Relaxed structures: Fd-3m CoCr2O4(100) on R-3m NaYS2(10-14)

2 cells of CoCr2O4(100) on 2 of NaYS2(10-14), with [010] along [1-210]; the film is strained by −3.7% and −4.6% in the plane and +5.1% along its normal. The learned potential PET-MAD placed the film on the substrate, for up to three pairs of terminations. DFT then relaxed up to 6 Å on each side of the interface, with the rest of the substrate held and the rest of the film rigid, and the same atoms of each slab alone.

The interface (18 Co, 36 Cr, 14 Na, 72 O, 28 S and 14 Y atoms), relaxed in r2SCAN+rVV10:
182
Lattice="7.9174 0 0 0 7.9919 0 0 0 53.76" pbc="T T F"
S 1.982 6.346 7.256
S 5.941 6.346 7.256
Na 0.003 4.247 7.378
Na 3.962 4.247 7.378
Y 0.002 0.126 7.54
Y 3.96 0.126 7.54
S 1.98 2.053 7.455
S 5.938 2.053 7.455
S 0 0.292 10.181
S 3.959 0.292 10.181
Y 1.979 2.21 10.185
Y 5.938 2.21 10.185
Na 1.978 6.169 10.174
Na 5.936 6.169 10.174
S 3.958 4.085 10.276
S 7.916 4.085 10.276
S 1.979 2.248 12.946
S 5.938 2.248 12.946
Na 0 0.148 13.017
Na 3.959 0.148 13.017
Y 0 4.144 13.017
Y 3.959 4.144 13.017
S 1.979 6.041 13.088
S 5.938 6.041 13.088
Na 1.979 2.109 15.829
Na 5.938 2.109 15.829
S 0 4.208 15.758
S 3.959 4.208 15.758
Y 1.979 6.105 15.829
Y 5.938 6.105 15.829
S 0 0.01 15.9
S 3.959 0.01 15.9
Y 0 0.074 18.641
Y 3.959 0.074 18.641
Na 0 4.07 18.641
Na 3.959 4.07 18.641
S 1.979 6.169 18.571
S 5.938 6.169 18.571
S 1.979 1.971 18.712
S 5.938 1.971 18.712
S 0.003 0.125 21.403
S 3.96 0.112 21.387
Na 1.978 5.994 21.386
Y 5.928 2.027 21.51
Y 1.99 2.051 21.467
Na 5.944 6.015 21.533
S 7.914 3.929 21.609
S 3.961 3.943 21.692
S 1.998 1.974 24.121
Na 3.844 7.901 24.226
S 5.92 1.973 24.3
Y 7.904 3.811 24.395
Na 0.152 7.944 24.459
Y 3.933 3.808 24.597
S 5.991 5.785 24.552
S 1.903 5.707 25.207
O 4.206 7.487 26.398
O 0.249 3.218 26.467
Cr 5.891 7.121 26.487
O 7.453 0.081 26.706
O 3.447 3.571 26.677
Cr 1.675 4.21 27.082
Co 7.06 2.03 27.383
Co 3.174 6.497 27.533
O 0.083 5.322 28.308
O 3.897 1.339 28.549
Cr 3.977 3.232 28.536
O 5.997 7.088 28.499
Cr 0.009 7.306 28.521
Cr 6.068 5.175 28.641
O 2.021 3.209 28.699
O 5.967 3.207 28.669
Cr 2.052 1.288 28.766
O 4.08 5.214 28.758
O 1.971 7.322 28.753
O 0.1 1.219 28.899
Co 4.957 0.255 29.665
Co 0.897 4.332 29.78
O 4.069 3.271 30.576
O 5.979 5.116 30.576
O 0.088 7.224 30.578
O 1.98 1.147 30.674
Cr 5.983 3.167 30.74
Cr 0.033 1.187 30.815
Cr 4.016 5.205 30.761
Cr 2.024 7.197 30.784
O 3.968 7.147 30.95
O 6.012 1.24 30.957
O 7.914 3.138 30.976
O 2.078 5.269 30.959
Co 3.049 2.244 31.858
Co 6.972 6.206 31.854
O 7.888 1.262 32.793
O 6.043 3.141 32.795
O 3.929 5.258 32.793
O 2.084 7.137 32.795
Cr 5.975 1.202 32.932
Cr 0.037 3.2 32.934
Cr 2.016 5.198 32.932
Cr 3.996 7.196 32.934
O 4.063 1.143 33.074
O 1.95 3.259 33.074
O 0.105 5.139 33.074
O 5.909 7.255 33.074
Co 1.026 0.203 34.024
Co 4.984 4.199 34.024
O 5.928 1.122 34.974
O 0.084 3.279 34.975
O 1.97 5.118 34.974
O 4.043 7.275 34.975
Cr 3.996 1.202 35.115
Cr 2.016 3.2 35.113
Cr 0.038 5.198 35.115
Cr 5.975 7.196 35.113
O 2.063 1.281 35.254
O 3.949 3.12 35.253
O 6.022 5.277 35.254
O 7.908 7.116 35.253
Co 6.964 2.2 36.204
Co 3.006 6.196 36.204
O 3.929 1.262 37.153
O 2.084 3.141 37.156
O 7.888 5.258 37.153
O 6.043 7.137 37.156
Cr 2.016 1.202 37.293
Cr 3.996 3.2 37.295
Cr 5.975 5.198 37.293
Cr 0.037 7.196 37.295
O 0.105 1.143 37.434
O 5.909 3.259 37.435
O 4.063 5.139 37.434
O 1.95 7.255 37.435
Co 4.984 0.203 38.384
Co 1.026 4.199 38.384
O 1.97 1.122 39.335
O 4.043 3.279 39.336
O 5.928 5.118 39.335
O 0.084 7.275 39.336
Cr 0.038 1.202 39.476
Cr 5.975 3.2 39.474
Cr 3.996 5.198 39.476
Cr 2.016 7.196 39.474
O 6.022 1.281 39.615
O 7.908 3.12 39.614
O 2.063 5.277 39.615
O 3.949 7.116 39.614
Co 3.054 2.153 40.558
Co 7.012 6.149 40.558
O 7.887 1.262 41.518
O 6.025 3.143 41.511
O 3.928 5.258 41.518
O 2.067 7.139 41.511
Cr 5.953 1.233 41.653
Cr 0.049 3.21 41.654
O 2.022 3.294 41.75
Cr 1.995 5.229 41.653
Cr 4.008 7.206 41.654
O 5.981 7.29 41.75
O 4.072 1.131 41.834
O 0.114 5.127 41.834
Co 0.926 0.094 42.758
Co 4.885 4.09 42.758
O 0.183 3.187 43.601
O 4.142 7.183 43.601
Cr 2.141 3.166 43.667
Cr 6.1 7.161 43.667
O 5.931 1.076 43.919
O 1.995 1.271 43.927
O 1.972 5.072 43.919
O 5.954 5.267 43.927
Cr 3.979 1.055 44.102
O 3.957 2.982 44.098
Cr 0.021 5.051 44.102
O 7.915 6.978 44.098
Co 7.171 2.201 45.051
Co 3.212 6.197 45.051
O 3.304 0.145 45.823
Cr 1.636 0.709 45.761
O 7.263 4.141 45.823
Cr 5.595 4.705 45.761
O 0.137 1.223 46.389
O 4.096 5.219 46.389

The interface (18 Co, 36 Cr, 14 Na, 72 O, 28 S and 14 Y atoms), relaxed in r2SCAN+rVV10:
182
Lattice="7.9174 0 0 0 7.9919 0 0 0 53.76" pbc="T T F"
S 1.982 6.346 7.272
S 5.941 6.346 7.272
Na 0.003 4.247 7.393
Na 3.962 4.247 7.393
S 1.98 2.053 7.47
S 5.938 2.053 7.47
Y 0.002 0.126 7.556
Y 3.96 0.126 7.556
S 0 0.292 10.196
S 3.959 0.292 10.196
Y 1.979 2.21 10.201
Y 5.938 2.21 10.201
Na 1.978 6.169 10.19
Na 5.936 6.169 10.19
S 3.958 4.085 10.291
S 7.916 4.085 10.291
Na 0 0.148 13.033
Na 3.959 0.148 13.033
S 1.979 2.248 12.962
S 5.938 2.248 12.962
Y 0 4.144 13.033
Y 3.959 4.144 13.033
S 1.979 6.041 13.103
S 5.938 6.041 13.103
Na 1.979 2.109 15.845
Na 5.938 2.109 15.845
S 0 4.208 15.774
S 3.959 4.208 15.774
Y 1.979 6.105 15.845
Y 5.938 6.105 15.845
S 0 0.01 15.916
S 3.959 0.01 15.916
S 1.979 6.169 18.586
S 5.938 6.169 18.586
Y 0 0.074 18.657
Y 3.959 0.074 18.657
S 1.979 1.971 18.728
S 5.938 1.971 18.728
Na 0 4.07 18.657
Na 3.959 4.07 18.657
S 7.897 0.142 21.398
S 3.923 0.174 21.415
Y 1.923 2.053 21.448
Y 5.931 2.052 21.517
S 3.922 3.919 21.526
Na 5.883 6.042 21.459
S 7.893 3.961 21.598
Na 1.972 6.048 21.561
Y 3.89 3.953 24.247
Na 7.858 7.873 24.212
S 1.867 2.105 24.264
S 5.947 2.121 24.266
Na 3.859 0.104 24.378
Y 7.862 4.171 24.441
S 5.81 6.011 24.358
S 2.009 5.882 24.57
O 4.442 4.168 26.339
O 0.617 0.086 26.38
Cr 0.754 1.849 26.421
Cr 4.707 5.957 26.444
O 0.227 3.687 26.513
O 3.846 7.54 26.658
Co 1.783 7.035 27.257
Co 5.312 3.172 27.612
O 0.64 1.995 28.385
O 2.518 3.823 28.436
Cr 0.611 3.963 28.42
O 4.66 5.954 28.436
O 6.413 7.857 28.385
Cr 4.498 7.9 28.503
O 0.645 5.93 28.611
Cr 6.587 6.026 28.64
O 4.5 1.867 28.701
Cr 2.535 1.972 28.695
O 6.589 4.035 28.731
O 2.556 0.01 28.804
Co 7.494 0.883 29.566
Co 3.533 4.893 29.603
O 0.604 4.011 30.482
O 4.552 7.99 30.531
O 2.66 1.892 30.605
O 6.646 5.898 30.551
Cr 4.609 1.934 30.721
Cr 6.588 3.942 30.704
Cr 0.672 5.943 30.673
Cr 2.61 7.932 30.736
O 6.545 1.998 30.865
O 4.64 3.884 30.873
O 2.595 5.991 30.884
O 0.662 7.887 30.877
Co 1.588 2.981 31.787
Co 5.579 6.948 31.786
O 4.668 1.998 32.719
O 6.513 3.878 32.717
O 0.71 5.994 32.719
O 2.554 7.873 32.717
Cr 6.58 1.939 32.858
Cr 4.6 3.937 32.856
Cr 2.621 5.935 32.858
Cr 0.641 7.933 32.856
O 6.647 0 32.998
O 0.576 1.88 32.998
O 2.688 3.996 32.998
O 4.534 5.876 32.998
Co 3.61 0.94 33.948
Co 7.568 4.936 33.948
O 0.595 0.021 34.898
O 6.627 1.86 34.899
O 4.553 4.017 34.898
O 2.668 5.856 34.899
Cr 0.641 1.939 35.037
Cr 2.622 3.937 35.039
Cr 4.6 5.935 35.037
Cr 6.58 7.933 35.039
O 2.575 2.019 35.177
O 0.688 3.858 35.178
O 6.533 6.015 35.177
O 4.647 7.854 35.178
Co 5.589 2.939 36.128
Co 1.631 6.935 36.128
O 0.71 1.998 37.08
O 2.554 3.878 37.077
O 4.668 5.994 37.08
O 6.513 7.873 37.077
Cr 2.621 1.939 37.219
Cr 0.641 3.937 37.217
Cr 6.58 5.935 37.219
Cr 4.6 7.933 37.217
O 2.688 0 37.358
O 4.534 1.88 37.359
O 6.647 3.996 37.358
O 0.576 5.876 37.359
Co 7.568 0.94 38.309
Co 3.61 4.936 38.309
O 4.553 0.021 39.259
O 2.668 1.86 39.26
O 0.595 4.017 39.259
O 6.627 5.856 39.26
Cr 4.6 1.939 39.398
Cr 6.58 3.937 39.4
Cr 0.641 5.935 39.398
Cr 2.622 7.933 39.4
O 6.533 2.019 39.538
O 4.647 3.858 39.539
O 2.575 6.015 39.538
O 0.688 7.854 39.539
Co 1.685 2.993 40.48
Co 5.644 6.989 40.48
O 4.648 1.998 41.431
O 0.689 5.994 41.431
O 6.511 3.874 41.455
O 2.553 7.87 41.455
Cr 6.57 1.924 41.595
Cr 4.577 3.918 41.571
Cr 2.612 5.92 41.595
Cr 0.619 7.914 41.571
O 0.617 1.869 41.658
O 4.576 5.865 41.658
O 6.657 0.021 41.752
O 2.699 4.017 41.752
Co 3.554 1.031 42.696
Co 7.513 5.027 42.696
O 6.717 1.924 43.598
Cr 0.763 2.022 43.551
O 2.758 5.92 43.598
Cr 4.722 6.018 43.551
O 0.639 0.08 43.758
O 4.598 4.076 43.758
O 0.645 3.897 43.915
O 4.604 7.893 43.915
O 2.572 2.121 43.961
O 6.531 6.117 43.961
Cr 6.641 0.025 44.102
Cr 2.682 4.021 44.102
Co 5.961 3.233 44.834
Co 2.002 7.229 44.834
Cr 4.499 0.202 45.866
O 6.217 0.501 45.907
Cr 0.541 4.197 45.866
O 2.258 4.497 45.907
O 6.844 3.846 46.342
O 2.885 7.842 46.342

The strained slab of Fd-3m CoCr2O4(100) alone (18 Co, 36 Cr and 72 O atoms), relaxed in r2SCAN+rVV10:
126
Lattice="7.9174 0 0 0 7.9919 0 0 0 33.6" pbc="T T F"
O 0.589 0.045 6.968
O 4.548 4.041 6.968
O 7.532 3.119 7.392
O 3.574 7.114 7.392
Cr 7.603 1.327 7.727
Cr 3.644 5.322 7.727
Co 5.644 3.084 8.021
Co 1.685 7.08 8.021
O 2.516 3.921 8.89
O 6.475 7.917 8.889
Cr 0.514 3.884 9.066
Cr 4.473 7.88 9.066
O 4.549 1.907 9.246
O 0.59 5.903 9.246
O 0.671 1.947 9.266
Cr 2.6 2.017 9.278
O 4.629 5.943 9.266
Cr 6.559 6.013 9.278
O 2.595 0.088 9.472
O 6.554 4.084 9.472
Co 7.434 0.821 10.344
Co 3.476 4.817 10.344
O 4.596 0.045 11.14
O 0.638 4.041 11.14
O 2.7 1.957 11.203
O 6.659 5.953 11.203
Cr 4.642 1.968 11.322
Cr 0.684 5.964 11.322
Cr 6.604 3.986 11.389
Cr 2.646 7.982 11.389
O 6.56 2.036 11.546
O 2.601 6.032 11.546
O 4.658 3.907 11.556
O 0.699 7.902 11.556
Co 1.61 2.988 12.44
Co 5.569 6.984 12.44
O 4.679 2.019 13.381
O 6.524 3.899 13.379
O 0.721 6.015 13.381
O 2.566 7.895 13.379
Cr 6.591 1.96 13.521
Cr 4.611 3.958 13.519
Cr 2.632 5.956 13.521
Cr 0.653 7.955 13.519
O 6.658 0.022 13.66
O 0.587 1.902 13.661
O 2.7 4.018 13.66
O 4.545 5.897 13.661
Co 3.621 0.961 14.611
Co 7.579 4.957 14.611
O 0.606 0.043 15.561
O 6.638 1.881 15.562
O 4.564 4.038 15.561
O 2.679 5.878 15.562
Cr 0.653 1.961 15.7
Cr 2.633 3.959 15.702
Cr 4.611 5.957 15.7
Cr 6.591 7.955 15.702
O 2.586 2.041 15.84
O 0.699 3.88 15.841
O 6.544 6.037 15.84
O 4.658 7.876 15.841
Co 5.6 2.961 16.791
Co 1.642 6.956 16.791
O 0.721 2.019 17.742
O 2.566 3.899 17.74
O 4.679 6.015 17.742
O 6.524 7.895 17.74
Cr 2.632 1.96 17.882
Cr 0.653 3.958 17.88
Cr 6.591 5.956 17.882
Cr 4.611 7.955 17.88
O 2.7 0.022 18.021
O 4.545 1.902 18.021
O 6.658 4.018 18.021
O 0.587 5.897 18.021
Co 7.579 0.961 18.971
Co 3.621 4.957 18.971
O 4.564 0.043 19.922
O 2.679 1.881 19.923
O 0.606 4.038 19.922
O 6.638 5.878 19.923
Cr 4.611 1.961 20.061
Cr 6.591 3.959 20.063
Cr 0.653 5.957 20.061
Cr 2.633 7.955 20.063
O 6.544 2.041 20.201
O 4.658 3.88 20.201
O 2.586 6.037 20.201
O 0.699 7.876 20.201
Co 1.696 3.015 21.143
Co 5.655 7.011 21.143
O 4.659 2.02 22.094
O 6.523 3.896 22.118
O 0.7 6.016 22.094
O 2.564 7.892 22.118
Cr 4.588 3.939 22.234
Cr 0.63 7.935 22.234
O 0.628 1.891 22.32
Cr 6.582 1.945 22.257
Cr 2.623 5.941 22.257
O 4.587 5.886 22.32
O 6.668 0.042 22.415
O 2.71 4.038 22.415
Co 3.565 1.053 23.358
Co 7.524 5.049 23.358
Cr 0.774 2.044 24.213
Cr 4.733 6.04 24.213
O 6.728 1.945 24.261
O 2.769 5.941 24.261
O 0.65 0.101 24.421
O 4.609 4.097 24.421
O 2.584 2.143 24.623
O 0.656 3.918 24.578
O 6.542 6.139 24.623
O 4.615 7.914 24.578
Cr 6.652 0.046 24.764
Cr 2.693 4.042 24.764
Co 5.972 3.254 25.497
Co 2.013 7.25 25.497
Cr 4.51 0.223 26.528
Cr 0.552 4.219 26.528
O 6.228 0.522 26.569
O 2.269 4.518 26.569
O 6.855 3.868 27.005
O 2.896 7.864 27.005
